Relaxed structures: Cs2PbSe2O8

In Cs2PbSe2O8, a fraction x of the Se atoms was replaced by S. Every composition used one cell of 13 atoms with 2 of these sites, and the atoms and the lattice relaxed.

Cs2PbSe2O8 (R-3m), relaxed in TM (VASP):
{"group": "R-3m", "cell": {"a": 5.828, "c": 23.213}, "sites": [["Cs", "6c", 0, 0, 0.199], ["O", "6c", 0, 0, 0.3218], ["O", "18h", 0.0211, 0.5105, 0.2487], ["Pb", "3a", 0, 0, 0], ["Se", "6c", 0, 0, 0.3931]]}

Cs2PbSeSO8 (R3m), relaxed in PBEsol (our DFT code) (doubtful: two programs disagree under PBEsol):
{"group": "R3m", "cell": {"a": 5.777, "c": 23.1}, "sites": [["Cs", "3a", 0, 0, 0.2016], ["Cs", "3a", 0, 0, 0.798], ["O", "3a", 0, 0, 0.3279], ["O", "3a", 0, 0, 0.6787], ["O", "9b", 0.0198, 0.5099, 0.2498], ["O", "9b", 0.1923, 0.3846, 0.0811], ["Pb", "3a", 0, 0, 0.0011], ["S", "3a", 0, 0, 0.3919], ["Se", "3a", 0, 0, 0.6079]]}

Cs2PbSeSO8 (R3m), relaxed in TM (VASP):
{"group": "R3m", "cell": {"a": 5.747, "c": 23.043}, "sites": [["Cs", "3a", 0, 0, 0.1994], ["Cs", "3a", 0, 0, 0.7995], ["O", "3a", 0, 0, 0.3287], ["O", "3a", 0, 0, 0.6784], ["O", "9b", 0.0168, 0.5084, 0.2486], ["O", "9b", 0.1917, 0.3834, 0.0823], ["Pb", "3a", 0, 0, 0.0013], ["S", "3a", 0, 0, 0.393], ["Se", "3a", 0, 0, 0.6069]]}

Cs2PbSeSO8 (R3m), relaxed in LDA (CP2K):
{"group": "R3m", "cell": {"a": 5.679, "c": 22.729}, "sites": [["Cs", "3a", 0, 0, 0.2], ["Cs", "3a", 0, 0, 0.7992], ["O", "3a", 0, 0, 0.3276], ["O", "3a", 0, 0, 0.6795], ["O", "9b", 0.0137, 0.5068, 0.2489], ["O", "9b", 0.1901, 0.3801, 0.0821], ["Pb", "3a", 0, 0, 0.001], ["S", "3a", 0, 0, 0.3925], ["Se", "3a", 0, 0, 0.6075]]}

Cs2PbS2O8 (R-3m), relaxed in LDA (CP2K):
{"group": "R-3m", "cell": {"a": 5.591, "c": 22.581}, "sites": [["Cs", "6c", 0, 0, 0.2018], ["O", "6c", 0, 0, 0.3272], ["O", "18h", 0.0425, 0.5213, 0.2513], ["Pb", "3a", 0, 0, 0], ["S", "6c", 0, 0, 0.3923]]}
